Relaxed point defects in Bi2KNaTi4O12 (R3)

Each is one defect in a periodic cell, named by the atoms that it adds and removes. Nearby atoms may have rearranged, and its site needn't be the most stable one. Unless it was free, the lattice is the bulk crystal's, which may come from another functional.

One O vacancy (Bi6K3Na3O35Ti12, charge +2), loosely relaxed in r2SCAN:
59
Lattice="-8.2614 -4.7697 0 -8.2614 4.7697 0 -2.7538 -1.5899 -9.1743" pbc="T T T"
Ti -2.791 -1.609 -9.078
Ti -13.762 -1.644 -8.984
Ti -8.259 -1.637 -9.043
O -9.657 -5.474 -8.067
O -15.238 -0.861 -8.127
O -9.752 -0.865 -8.119
O -4.205 -0.894 -8.053
O -12.401 -0.675 -8.107
O -6.889 -0.692 -8.112
O -10.913 1.511 -8.119
O -13.638 -3.259 -8.022
O -8.198 -3.231 -8.046
K -11.004 -3.21 -7.869
K -5.545 -3.2 -7.873
K -8.244 1.568 -7.89
Ti -10.989 0.08 -6.716
Ti -8.299 -4.763 -6.585
Ti -5.497 0.014 -6.562
O -16.638 -1.631 -5.746
O -11.305 -1.566 -5.734
O -5.846 -1.582 -5.681
O -9.551 0.614 -5.697
O -12.221 1.111 -5.713
O -15.028 0.56 -5.633
O -6.711 1.014 -5.61
O -12.217 -4.365 -5.519
O -9.574 -3.934 -5.514
Bi -11.08 3.067 -5.413
Bi -13.941 -1.489 -5.195
Bi -8.199 -1.543 -5.145
Ti -11.085 -2.939 -4.596
Ti -5.487 -3.137 -4.392
Ti -8.28 1.651 -4.428
O -4.146 -1.958 -3.596
O -9.833 2.465 -3.603
O -12.576 -2.579 -3.526
O -7.047 -2.535 -3.495
O -9.745 -2.195 -3.494
O -13.46 0.012 -3.503
O -8.091 -0.015 -3.512
O -6.985 2.701 -3.498
Na -16.375 0.03 -3.072
Na -5.544 0.027 -3.127
Na -10.996 -0.095 -3.049
Ti -13.731 -1.631 -2.056
Ti -8.265 -1.609 -2.044
Ti -11.045 3.038 -2.047
O -6.76 -1 -1.153
O -3.997 -0.566 -1.204
O -11.247 1.501 -1.198
O -5.785 1.566 -1.162
O -9.533 3.806 -1.22
O -8.457 -3.201 -1.121
O -12.208 -1.102 -1.128
O -14.967 -0.554 -1.132
O -9.494 -0.581 -1.113
Bi -11.047 -3.219 -0.572
Bi -13.852 1.514 -0.561
Bi -8.243 1.503 -0.637

One Ti vacancy (Bi6K3Na3O36Ti11, charge -4), loosely relaxed in r2SCAN:
59
Lattice="-8.2614 -4.7697 0 -8.2614 4.7697 0 -2.7538 -1.5899 -9.1743" pbc="T T T"
Ti -13.763 -1.59 -8.955
Ti -8.269 -1.582 -8.966
O -13.662 -3.163 -7.983
O -8.125 -3.192 -8.017
O -15.235 -0.882 -8.021
O -9.712 -0.919 -7.998
O -12.448 -0.68 -8.006
O -6.942 -0.677 -8.021
O -9.619 -5.374 -7.918
K -11.055 -3.178 -7.882
O -4.306 -0.853 -7.935
O -10.863 1.469 -7.902
K -13.754 1.563 -7.886
K -8.238 1.606 -7.873
Ti -8.266 -4.762 -6.759
Ti -11 -0.009 -6.708
Ti -5.523 -0.02 -6.725
O -12.248 -4.273 -5.661
O -9.42 -3.66 -5.651
O -11.397 -1.627 -5.666
O -5.838 -1.583 -5.68
O -14.927 0.493 -5.675
O -6.739 1.097 -5.668
O -16.851 -1.562 -5.649
O -9.474 0.445 -5.64
O -12.177 1.075 -5.622
Bi -13.759 -1.655 -5.275
Bi -8.241 -1.557 -5.256
Bi -2.825 -1.583 -5.311
Ti -10.966 -3.195 -4.468
Ti -13.817 1.519 -4.469
Ti -8.278 1.659 -4.459
O -2.44 -0.037 -3.561
O -12.62 -2.665 -3.52
O -7.07 -2.635 -3.545
O -9.742 -2.055 -3.52
O -4.253 -2.038 -3.55
O -13.452 -0.07 -3.496
O -7.919 -0.049 -3.508
O -9.882 2.138 -3.547
O -7.015 2.664 -3.517
Na -8.268 -4.772 -3.164
Na -11.015 0.009 -3.107
Na -5.504 -0.009 -3.067
Ti -13.584 -1.68 -2.107
Ti -8.28 -1.386 -2.107
Ti -11.191 3.06 -2.139
O -8.349 -3.118 -1.224
O -12.243 -1.008 -1.156
O -15.032 -0.746 -1.199
O -3.997 -0.536 -1.152
O -11.258 1.569 -1.166
O -9.648 3.866 -1.24
O -6.718 -1.047 -1.142
O -9.533 -0.577 -1.138
O -5.812 1.571 -1.13
Bi -10.47 -3.66 -0.706
Bi -6.181 -3.389 -0.692
Bi -8.133 2.311 -0.684

One Bi vacancy (Bi5K3Na3O36Ti12, charge -3), loosely relaxed in r2SCAN:
59
Lattice="-8.2614 -4.7697 0 -8.2614 4.7697 0 -2.7538 -1.5899 -9.1743" pbc="T T T"
Ti -13.78 -1.598 -9.069
Ti -8.273 -1.581 -9.056
Ti -2.757 -1.591 -9.043
O -9.643 -5.429 -8.146
O -13.641 -3.228 -8.136
O -8.151 -3.231 -8.125
O -15.259 -0.894 -8.117
O -9.739 -0.863 -8.137
O -4.254 -0.868 -8.139
O -6.91 -0.663 -8.11
O -12.405 -0.648 -8.138
O -10.889 1.542 -8.109
K -11.004 -3.172 -7.867
K -5.524 -3.175 -7.863
K -8.265 1.576 -7.855
Ti -16.554 -0.057 -6.57
Ti -11.041 0.045 -6.575
Ti -5.459 0.015 -6.577
O -12.26 -4.13 -5.7
O -16.741 -1.621 -5.677
O -11.3 -1.539 -5.701
O -15.046 0.512 -5.701
O -12.32 0.986 -5.69
O -6.698 1.029 -5.693
O -9.475 -3.725 -5.639
O -5.807 -1.571 -5.646
O -9.493 0.527 -5.649
Bi -13.764 -1.577 -5.19
Bi -8.268 -1.591 -5.175
Ti -11.011 -3.321 -4.42
Ti -5.394 -3.099 -4.427
Ti -8.384 1.646 -4.42
O -12.597 -2.606 -3.529
O -7.115 -2.64 -3.544
O -9.743 -2.056 -3.537
O -13.472 -0.063 -3.524
O -7.926 -0.068 -3.536
O -6.967 2.678 -3.523
O -4.319 -2.166 -3.312
O -2.474 0.066 -3.295
O -9.725 2.112 -3.304
Na -16.522 -0.01 -3.133
Na -11.016 -0.007 -3.142
Na -5.507 0.002 -3.135
Ti -11.021 3.169 -2.225
Ti -13.774 -1.59 -2.116
Ti -8.266 -1.6 -2.126
O -8.562 -3.192 -1.181
O -6.722 -1.066 -1.191
O -12.241 -1.028 -1.186
O -15.011 -0.566 -1.165
O -9.482 -0.529 -1.18
O -5.762 1.578 -1.181
O -3.962 -0.547 -1.12
O -11.304 1.593 -1.13
O -9.486 3.707 -1.127
Bi -11.04 -3.253 -0.638
Bi -5.465 -3.145 -0.627
Bi -8.334 1.642 -0.636

One interstitial O atom (Bi6K3Na3O37Ti12, charge -2), loosely relaxed in r2SCAN:
61
Lattice="-8.2614 -4.7697 0 -8.2614 4.7697 0 -2.7538 -1.5899 -9.1743" pbc="T T T"
Ti -13.796 -1.627 -8.976
Ti -2.837 -1.604 -9.008
Ti -8.376 -1.588 -8.946
O -4.274 -0.867 -8.093
O -15.267 -0.849 -8.144
O -13.713 -3.246 -8.033
O -8.175 -3.207 -7.982
O -9.717 -0.868 -7.975
O -6.896 -0.685 -8.038
O -10.976 1.511 -8.018
O -9.728 -5.526 -7.882
O -12.388 -0.739 -7.921
K -11.038 -3.17 -7.81
K -13.788 1.575 -7.813
K -8.295 1.588 -7.822
Ti -16.464 0.024 -6.583
Ti -5.512 -0.014 -6.566
Ti -10.999 0.003 -6.529
O -12.202 -4.23 -5.699
O -5.835 -1.612 -5.683
O -14.939 0.476 -5.67
O -9.423 -3.726 -5.618
O -16.671 -1.596 -5.591
O -9.45 0.514 -5.646
O -6.74 0.96 -5.605
O -11.314 -1.54 -5.546
O -12.128 1.13 -5.491
Bi -2.652 -1.41 -5.348
Bi -13.802 -1.568 -5.199
Bi -8.119 -1.614 -5.145
Ti -8.285 1.589 -4.37
Ti -10.968 -3.177 -4.323
Ti -13.518 1.692 -4.144
O -4.179 -1.487 -3.84
O -13.502 -0.231 -3.562
O -6.986 -2.608 -3.475
O -2.288 -0.027 -3.48
O -9.881 2.142 -3.536
O -12.527 -2.684 -3.447
O -9.672 -2.123 -3.407
O -7.98 -0.084 -3.448
O -6.948 2.543 -3.391
Na -11.007 -0.049 -3.07
Na -16.461 -0.021 -3.048
Na -5.599 0.15 -3.029
O -12.645 1.644 -2.38
Ti -2.969 -1.711 -2.22
Ti -13.715 -1.592 -2.047
Ti -8.264 -1.571 -2.026
O -12.146 -0.985 -1.168
O -9.378 3.808 -1.157
O -8.277 -3.18 -1.071
O -6.688 -0.941 -1.13
O -14.903 -0.585 -1.054
O -3.912 -0.609 -1.088
O -5.489 1.594 -1.055
O -9.45 -0.653 -1.022
O -10.737 1.625 -0.95
Bi -5.737 -3.179 -0.593
Bi -2.953 1.501 -0.591
Bi -8.58 1.718 -0.604

One interstitial O atom (Bi6K3Na3O37Ti12, charge -1, atomic moments summing to 0.9 μB), loosely relaxed in r2SCAN:
61
Lattice="-8.2614 -4.7697 0 -8.2614 4.7697 0 -2.7538 -1.5899 -9.1743" pbc="T T T"
Ti -13.792 -1.626 -8.977
Ti -8.363 -1.574 -8.958
Ti -2.866 -1.632 -9.034
O -15.271 -0.836 -8.163
O -4.266 -0.869 -8.101
O -13.719 -3.239 -8.028
O -8.174 -3.234 -8.019
O -9.713 -0.875 -7.992
O -6.897 -0.689 -8.029
O -10.966 1.514 -8.035
O -9.701 -5.503 -7.932
O -12.39 -0.736 -7.939
K -11.04 -3.175 -7.797
K -13.785 1.574 -7.814
K -8.291 1.592 -7.82
Ti -5.509 -0.022 -6.554
Ti -16.443 0.028 -6.55
Ti -11.002 0.006 -6.527
O -12.207 -4.253 -5.678
O -5.843 -1.617 -5.663
O -14.922 0.497 -5.658
O -9.409 -3.717 -5.612
O -16.666 -1.587 -5.598
O -11.311 -1.547 -5.554
O -9.453 0.522 -5.645
O -6.733 0.96 -5.594
O -12.13 1.13 -5.51
Bi -2.645 -1.472 -5.331
Bi -13.76 -1.594 -5.188
Bi -8.155 -1.587 -5.162
Ti -8.269 1.596 -4.36
Ti -10.962 -3.191 -4.324
Ti -13.599 1.666 -4.174
O -4.165 -1.578 -3.813
O -13.476 -0.202 -3.57
O -12.539 -2.672 -3.46
O -7.028 -2.614 -3.498
O -2.312 -0.034 -3.473
O -9.881 2.143 -3.542
O -9.681 -2.121 -3.399
O -7.975 -0.077 -3.437
O -6.944 2.566 -3.391
Na -16.47 -0.01 -3.062
Na -11.006 -0.036 -3.074
Na -5.581 0.13 -3.043
O -12.778 1.742 -2.288
Ti -2.948 -1.682 -2.171
Ti -13.704 -1.588 -2.051
Ti -8.264 -1.578 -2.039
O -12.141 -0.978 -1.181
O -9.384 3.804 -1.178
O -8.244 -3.186 -1.074
O -6.654 -0.997 -1.136
O -14.886 -0.552 -1.064
O -3.888 -0.573 -1.076
O -5.498 1.598 -1.059
O -9.435 -0.652 -1.017
O -10.73 1.62 -0.985
Bi -11.209 -3.24 -0.581
Bi -8.559 1.679 -0.604
Bi -5.785 -3.189 -0.525

One interstitial K atom (Bi6K4Na3O36Ti12, charge +1), loosely relaxed in r2SCAN:
61
Lattice="-8.2614 -4.7697 0 -8.2614 4.7697 0 -2.7538 -1.5899 -9.1743" pbc="T T T"
Ti -13.814 -1.566 -9.068
Ti -8.324 -1.672 -9.049
Ti -2.82 -1.626 -8.993
O -15.264 -0.857 -8.179
O -9.767 -0.871 -8.186
O -9.626 -5.53 -8.073
O -8.238 -3.279 -8.148
O -13.748 -3.21 -8.091
O -4.227 -0.851 -8.143
O -12.403 -0.683 -8.122
O -10.938 1.509 -8.093
O -6.932 -0.734 -8.001
K -11.053 -3.216 -7.943
K -5.531 -3.189 -7.917
K -8.299 1.575 -7.864
Ti -16.474 -0.044 -6.698
Ti -10.977 -0.019 -6.664
Ti -5.476 -0.062 -6.641
O -12.22 -4.21 -5.771
O -11.294 -1.621 -5.754
O -14.964 0.525 -5.769
O -9.43 -3.764 -5.729
O -16.718 -1.622 -5.701
O -5.663 -1.623 -5.701
O -9.455 0.461 -5.723
O -12.168 0.998 -5.684
O -6.683 0.982 -5.695
Bi -13.695 -1.668 -5.267
Bi -8.232 -1.672 -5.246
Bi -10.935 3.103 -5.229
Ti -11.028 -3.206 -4.591
Ti -8.193 1.51 -4.479
Ti -13.696 1.576 -4.478
O -12.481 -2.597 -3.576
O -6.957 -2.546 -3.582
O -9.651 -2.175 -3.572
O -13.516 -0.122 -3.574
O -7.978 -0.111 -3.565
O -2.564 -0.112 -3.621
O -9.743 2.157 -3.582
O -4.138 -2.218 -3.501
K -16.267 -0.175 -3.514
O -6.815 2.41 -3.482
Na -10.95 -0.049 -3.164
Na -5.408 0.018 -3.169
Na -9.665 -3.857 -2.223
Ti -13.734 -1.597 -2.148
Ti -8.151 -1.477 -2.129
Ti -11.052 3.117 -2.103
O -12.172 -0.942 -1.252
O -6.638 -0.832 -1.29
O -9.417 -0.603 -1.154
O -11.042 1.552 -1.174
O -9.442 3.782 -1.204
O -8.07 -3.104 -1.102
O -14.933 -0.654 -1.135
O -3.946 -0.644 -1.123
O -5.407 1.617 -1.089
Bi -5.746 -3.276 -0.694
Bi -8.402 1.588 -0.649
Bi -11.468 -3.048 -0.515

One interstitial Na atom (Bi6K3Na4O36Ti12, charge +1), loosely relaxed in r2SCAN:
61
Lattice="-8.2614 -4.7697 0 -8.2614 4.7697 0 -2.7538 -1.5899 -9.1743" pbc="T T T"
Ti -10.937 -6.267 -8.957
Ti -13.673 -1.509 -9.02
Ti -8.21 -1.492 -9.004
O -9.566 -5.383 -8.103
O -13.608 -3.185 -8.064
O -15.157 -0.765 -8.096
O -9.66 -0.754 -8.08
O -4.153 -0.801 -8.053
O -12.316 -0.62 -8.109
O -6.805 -0.629 -8.118
O -8.127 -3.165 -8.019
O -10.909 1.608 -8.011
K -10.946 -3.122 -7.851
K -5.448 -3.13 -7.841
K -8.184 1.639 -7.849
Ti -16.505 -0.01 -6.66
Ti -10.981 -0.036 -6.618
Ti -5.483 0.024 -6.6
O -16.723 -1.583 -5.759
O -12.217 -4.194 -5.683
O -11.216 -1.574 -5.686
O -5.653 -1.563 -5.687
O -9.455 0.532 -5.662
O -9.433 -3.761 -5.586
O -14.997 0.553 -5.624
O -12.19 1.032 -5.614
O -6.674 1.065 -5.603
Bi -2.973 -1.691 -5.275
Bi -8.364 -1.667 -5.174
Bi -13.899 -1.59 -5.18
Ti -11.08 -3.193 -4.398
Ti -8.287 1.519 -4.434
Ti -13.771 1.576 -4.423
Na -17.107 -0.457 -3.883
O -9.852 2.258 -3.603
O -12.637 -2.541 -3.548
O -7.047 -2.502 -3.531
O -9.731 -2.103 -3.501
O -4.218 -2.11 -3.504
O -7.052 2.784 -3.521
O -13.528 0.01 -3.394
O -8.01 -0.007 -3.429
O -2.649 0.017 -3.396
Na -11.005 0.004 -3.102
Na -5.472 -0.048 -3.102
Na -15.615 0.338 -2.582
Ti -10.977 3.184 -2.086
Ti -13.654 -1.646 -2.04
Ti -8.226 -1.522 -2.039
O -11.179 1.517 -1.207
O -5.631 1.464 -1.219
O -9.456 3.763 -1.185
O -8.425 -3.206 -1.135
O -12.197 -1.074 -1.123
O -6.734 -1.013 -1.093
O -4.065 -0.835 -1.054
O -9.538 -0.693 -1.095
O -15.007 -0.883 -0.966
Bi -10.875 -3.031 -0.578
Bi -5.303 -2.907 -0.597
Bi -8.141 1.843 -0.608

One interstitial Ti atom (Bi6K3Na3O36Ti13, charge +4), loosely relaxed in r2SCAN:
61
Lattice="-8.2614 -4.7697 0 -8.2614 4.7697 0 -2.7538 -1.5899 -9.1743" pbc="T T T"
Ti -13.734 -1.508 -9.121
Ti -8.29 -1.672 -9.045
Ti -2.76 -1.532 -8.999
O -15.361 -0.795 -8.288
O -9.808 -0.816 -8.183
O -10.962 1.526 -8.081
O -13.74 -3.13 -8.03
O -4.311 -0.844 -8.043
O -6.943 -0.648 -8.024
K -10.992 -3.172 -7.929
O -12.556 -0.744 -7.885
K -13.759 1.58 -7.919
K -8.244 1.61 -7.913
O -9.796 -5.499 -7.788
O -8.251 -3.075 -7.786
Ti -16.513 -0.021 -7.078
Ti -10.87 0.045 -6.672
Ti -5.559 -0.159 -6.601
Bi -13.416 -1.968 -6.006
O -12.294 -4.048 -5.752
O -14.715 0.243 -5.845
O -11.085 -1.622 -5.681
O -9.44 0.643 -5.717
O -5.839 -1.663 -5.599
O -16.585 -1.56 -5.63
O -6.679 0.99 -5.6
O -12.07 1.077 -5.559
O -9.058 -4.07 -5.266
Bi -10.601 3.315 -5.315
Bi -8.371 -1.813 -5.168
Ti -13.493 1.623 -4.532
Ti -15.628 -0.216 -4.389
Ti -8.181 1.48 -4.42
Ti -11.165 -3.132 -4.3
O -7.233 -3.063 -3.679
O -12.659 -2.545 -3.524
O -7.972 -0.137 -3.482
O -2.73 -0.088 -3.504
O -9.83 2.236 -3.547
O -7.135 2.848 -3.458
O -9.779 -2.178 -3.368
O -13.731 0.025 -3.405
O -4.43 -2.211 -3.206
Na -10.916 0.017 -3.215
Na -5.45 -0.022 -3.109
Na -9.033 -4.259 -2.665
Ti -13.773 -1.626 -2.167
Ti -2.766 -1.562 -2.086
Ti -8.299 -1.512 -1.984
Bi -13.665 1.392 -1.336
O -6.643 -1.13 -1.181
O -12.322 -0.939 -1.228
O -11.277 1.571 -1.197
O -5.828 1.579 -1.196
O -15.089 -0.567 -1.061
O -9.449 -0.462 -1.077
O -9.579 3.83 -1.112
O -8.484 -3.092 -0.973
O -4.002 -0.53 -1.036
Bi -8.108 1.783 -0.698
Bi -11.124 -3.2 -0.494

One interstitial Bi atom (Bi7K3Na3O36Ti12, charge +5), loosely relaxed in r2SCAN:
61
Lattice="-8.2614 -4.7697 0 -8.2614 4.7697 0 -2.7538 -1.5899 -9.1743" pbc="T T T"
Ti -13.723 -1.606 -9.04
Ti -2.857 -1.626 -8.768
O -8.137 -3.258 -8.333
O -15.288 -0.908 -8.232
O -9.713 -5.416 -8.066
O -13.634 -3.209 -8.057
O -9.753 -0.874 -8.147
O -6.936 -0.707 -8.111
O -12.417 -0.643 -8.055
K -5.549 -3.179 -7.873
O -4.248 -0.914 -7.851
O -10.867 1.539 -7.931
K -8.229 1.57 -7.88
K -11.012 -3.164 -7.847
Ti -8.251 -4.733 -7.248
Ti -10.993 -0.051 -6.707
Ti -5.492 -0.043 -6.533
O -9.279 -3.643 -5.782
O -16.961 -1.569 -5.778
O -14.938 0.317 -5.814
O -11.252 -1.635 -5.674
O -9.48 0.512 -5.688
O -12.225 1.006 -5.659
O -5.908 -1.602 -5.582
O -6.676 1.099 -5.597
O -12.232 -4.319 -5.545
Bi -13.674 -1.742 -5.36
Bi -8.254 -1.516 -5.308
Bi -11.068 3.141 -5.3
Bi -16.454 -0.066 -4.453
Ti -13.598 1.518 -4.477
Ti -11.038 -3.056 -4.392
Ti -8.368 1.465 -4.437
O -10.259 -4.827 -3.598
O -7.283 -3.049 -3.574
O -15.407 -1.78 -3.615
O -12.616 -2.617 -3.534
O -9.745 -2.089 -3.465
O -4.25 -2.085 -3.501
O -7.945 -0.09 -3.536
O -9.831 2.132 -3.497
O -13.434 -0.019 -3.442
Na -5.513 0.011 -3.192
Na -11.008 0.012 -3.103
Na -8.401 -4.568 -2.094
Ti -13.735 -1.507 -2.064
Ti -10.987 3.159 -2.054
Ti -8.374 -1.535 -2.03
O -6.695 -1.102 -1.344
O -3.987 -0.494 -1.297
O -12.167 -1.112 -1.173
O -9.476 -0.363 -1.16
O -11.389 1.604 -1.177
O -5.846 1.582 -1.246
Bi -5.474 -3.088 -1.068
O -14.936 -0.522 -1.056
O -8.694 -2.972 -0.886
O -9.554 3.693 -0.931
Bi -11.055 -3.121 -0.581
Bi -8.256 1.625 -0.643
Ti -5.504 0.088 -0.015

One interstitial Bi atom (Bi7K3Na3O36Ti12, charge +3), loosely relaxed in r2SCAN:
61
Lattice="-8.2614 -4.7697 0 -8.2614 4.7697 0 -2.7538 -1.5899 -9.1743" pbc="T T T"
Ti -19.171 -1.587 -9.024
Ti -13.744 -1.625 -9.001
Ti -8.299 -1.609 -9.003
O -9.571 -5.471 -8.102
O -13.674 -3.233 -8.111
O -8.171 -3.234 -8.122
O -15.184 -0.787 -8.091
O -9.74 -0.83 -8.093
O -12.372 -0.666 -8.136
O -10.888 1.534 -8.128
O -6.882 -0.75 -7.969
K -11.012 -3.177 -7.926
O -4.156 -0.897 -7.918
K -8.217 1.596 -7.884
K -13.754 1.561 -7.819
Ti -8.263 -4.739 -6.654
Ti -11.007 0.064 -6.675
Ti -5.53 0.06 -6.57
O -9.581 -3.82 -5.764
O -12.258 -4.183 -5.688
O -16.803 -1.552 -5.704
O -11.286 -1.556 -5.738
O -9.502 0.55 -5.658
O -15.044 0.633 -5.651
O -6.706 1.138 -5.664
O -5.771 -1.484 -5.564
O -12.186 1.046 -5.648
Bi -2.708 -1.394 -5.321
Bi -13.723 -1.477 -5.215
Bi -8.316 -1.398 -5.246
Ti -11.012 -3.124 -4.601
Ti -5.675 -3.07 -4.482
Ti -8.177 1.698 -4.453
O -9.611 -2.173 -3.662
O -12.571 -2.499 -3.561
O -7.979 0.019 -3.562
O -4.087 -2.239 -3.532
O -13.5 0.04 -3.535
O -2.543 0.002 -3.537
O -9.774 2.308 -3.512
O -6.952 2.753 -3.526
O -7.02 -2.508 -3.404
Bi -11.216 0.616 -3.295
Na -8.298 -4.631 -3.114
Na -5.514 0.119 -3.107
Na -11.036 -1.82 -2.222
Ti -13.884 -1.554 -2.078
Ti -8.187 -1.564 -2.069
Ti -2.762 -1.359 -2.112
O -9.588 -0.501 -1.251
O -11.236 1.667 -1.274
O -12.45 -0.673 -1.161
O -15.168 -0.534 -1.209
O -4.102 -0.538 -1.163
O -8.516 -3.077 -1.077
O -6.815 -0.811 -1.138
O -1.389 -0.758 -1.068
O -5.734 1.691 -1.106
Bi -13.651 1.531 -0.631
Bi -8.235 1.533 -0.627
Bi -2.653 1.222 -0.346

O in place of one K atom (Bi6K2Na3O37Ti12, charge +1), loosely relaxed in r2SCAN:
60
Lattice="-8.2614 -4.7697 0 -8.2614 4.7697 0 -2.7538 -1.5899 -9.1743" pbc="T T T"
Ti -13.819 -1.615 -8.999
Ti -2.763 -1.59 -8.998
O -9.62 -5.299 -8.165
O -13.751 -3.34 -8.152
O -9.795 -0.863 -8.201
O -7.95 -3.112 -8.073
O -15.302 -0.918 -8.116
O -4.254 -0.88 -8.076
O -10.879 1.581 -8.088
O -12.466 -0.675 -8.049
K -11.048 -3.151 -7.869
O -6.943 -1.025 -7.949
K -8.251 1.492 -7.88
O -6.658 -2.466 -7.766
Ti -16.498 -0.052 -6.58
Ti -11.022 0.003 -6.602
Ti -5.426 -0.019 -6.556
O -12.207 -4.214 -5.679
O -9.424 -3.698 -5.685
O -16.824 -1.613 -5.707
O -11.304 -1.574 -5.682
O -14.974 0.479 -5.665
O -9.464 0.483 -5.687
O -6.687 1.034 -5.679
O -12.176 1.06 -5.63
O -5.722 -1.524 -5.534
Bi -13.749 -1.568 -5.234
Bi -8.25 -1.602 -5.222
Bi -11.002 3.095 -5.159
Ti -11.008 -3.192 -4.415
Ti -5.525 -3.179 -4.45
Ti -8.221 1.565 -4.401
O -7.08 -2.651 -3.506
O -12.565 -2.603 -3.521
O -4.182 -2.156 -3.453
O -9.721 -2.059 -3.527
O -13.454 -0.071 -3.525
O -7.924 -0.066 -3.484
O -2.453 -0.039 -3.501
O -9.794 2.155 -3.515
O -6.958 2.683 -3.541
Na -5.46 -0.021 -3.29
Na -16.526 -0.026 -3.104
Na -11.02 0.04 -3.139
Ti -8.351 -1.595 -2.125
Ti -2.812 -1.563 -2.051
Ti -13.739 -1.521 -2.14
O -8.648 -3.176 -1.163
O -12.269 -0.927 -1.196
O -14.978 -0.478 -1.166
O -4.059 -0.522 -1.222
O -5.739 1.609 -1.197
O -9.506 3.833 -1.151
O -6.746 -1.154 -1.12
O -9.506 -0.573 -1.131
O -11.141 1.595 -1.111
Bi -10.885 -3.288 -0.654
Bi -13.737 1.457 -0.693
Bi -8.589 1.698 -0.595
Ti -5.744 0.08 -0.176

O in place of one K atom (Bi6K2Na3O37Ti12, charge -1), loosely relaxed in r2SCAN:
60
Lattice="-8.2614 -4.7697 0 -8.2614 4.7697 0 -2.7538 -1.5899 -9.1743" pbc="T T T"
Ti -8.21 -1.578 -9.034
Ti -2.831 -1.609 -8.981
Ti -13.761 -1.638 -8.866
O -9.689 -5.427 -8.058
O -8.146 -3.209 -8.098
O -15.292 -0.922 -8.085
O -9.744 -0.884 -8.101
O -4.251 -0.875 -8.055
O -6.898 -0.597 -8.093
O -10.908 1.528 -8.067
O -12.415 -0.669 -7.989
O -13.633 -3.21 -7.948
K -10.995 -3.173 -7.806
K -8.29 1.589 -7.827
Ti -16.448 0.04 -6.599
Ti -11.055 0.038 -6.587
Ti -5.504 -0.041 -6.581
O -16.821 -1.543 -5.673
O -9.499 0.538 -5.659
O -12.231 -4.262 -5.647
O -9.402 -3.657 -5.65
O -11.315 -1.558 -5.621
O -5.813 -1.586 -5.624
O -14.952 0.496 -5.642
O -6.715 1.028 -5.62
O -12.181 1.087 -5.588
Bi -13.796 -1.565 -5.164
Bi -8.261 -1.59 -5.173
Bi -2.719 -1.56 -5.209
Ti -5.476 -3.152 -4.396
Ti -11.029 -3.134 -4.396
Ti -8.267 1.592 -4.393
O -12.581 -2.617 -3.481
O -7.088 -2.609 -3.515
O -9.733 -2.074 -3.464
O -13.456 -0.043 -3.477
O -2.406 -0.024 -3.527
O -9.833 2.215 -3.526
O -6.982 2.703 -3.507
O -4.21 -2.075 -3.447
O -7.993 -0.019 -3.45
Na -11.029 -0.021 -3.159
Na -16.478 0.021 -3.095
Na -5.536 0.044 -3.093
Ti -2.73 -1.449 -2.088
Ti -13.796 -1.583 -2.017
Ti -8.25 -1.593 -2.032
O -3.998 -0.143 -1.312
O -6.668 -1.061 -1.172
O -10.917 1.4 -1.228
O -9.451 3.846 -1.217
O -8.439 -3.185 -1.118
O -12.234 -1.103 -1.084
O -15.015 -0.569 -1.102
O -5.921 1.614 -1.133
O -9.451 -0.617 -1.02
Bi -11.036 -3.17 -0.612
Bi -5.648 -3.176 -0.571
O -11.682 2.472 -0.554
Bi -8.288 1.572 -0.547

O in place of one K atom (Bi6K2Na3O37Ti12, charge -3), loosely relaxed in r2SCAN:
60
Lattice="-8.2614 -4.7697 0 -8.2614 4.7697 0 -2.7538 -1.5899 -9.1743" pbc="T T T"
Ti -8.242 -1.602 -8.961
Ti -2.868 -1.597 -8.992
O -15.304 -0.835 -8.165
O -13.632 -3.231 -8.108
O -6.888 -0.622 -8.088
O -9.681 -5.442 -7.983
O -8.194 -3.191 -7.999
O -4.25 -0.897 -8.023
O -9.669 -0.843 -8.013
O -10.873 1.547 -8.044
K -11.027 -3.157 -7.798
O -12.29 -0.857 -7.849
K -8.252 1.629 -7.843
Ti -8.282 -4.734 -6.631
Ti -11.112 -0.007 -6.617
Ti -5.526 0.017 -6.626
O -5.923 -1.553 -5.671
O -15.01 0.498 -5.674
O -6.711 1.082 -5.673
O -12.253 -4.274 -5.646
O -9.47 -3.723 -5.605
O -16.797 -1.566 -5.62
O -9.474 0.541 -5.623
O -12.224 1.077 -5.63
O -11.259 -1.549 -5.517
Bi -13.807 -1.566 -5.196
Bi -8.272 -1.516 -5.19
Bi -2.812 -1.512 -5.129
Ti -5.54 -3.154 -4.454
Ti -8.324 1.63 -4.407
Ti -10.996 -3.164 -4.343
O -4.294 -2.002 -3.584
O -13.493 -0.052 -3.551
O -12.611 -2.624 -3.505
O -7.093 -2.613 -3.475
O -7.924 -0.049 -3.527
O -2.475 -0.05 -3.467
O -6.973 2.678 -3.48
O -9.73 -2.11 -3.404
O -9.847 2.134 -3.411
Na -11.067 -0.059 -3.264
Na -8.242 -4.721 -3.123
Na -5.475 0.022 -3.041
Ti -13.724 -1.604 -2.051
Ti -8.265 -1.491 -2.036
Ti -11.034 3.025 -1.863
O -11.941 1.26 -1.61
O -9.321 3.995 -1.27
O -12.146 -1.142 -1.159
O -9.503 -0.388 -1.184
O -6.761 -0.87 -1.143
O -4.04 -0.69 -1.103
O -14.881 -0.496 -1.091
O -5.65 1.602 -1.118
O -8.448 -3.013 -1.004
Bi -5.677 -3.154 -0.632
Bi -11.044 -3.06 -0.552
Bi -8.3 1.658 -0.524
O -10.386 2.144 -0.286
Ti -11.072 0.316 -0.026
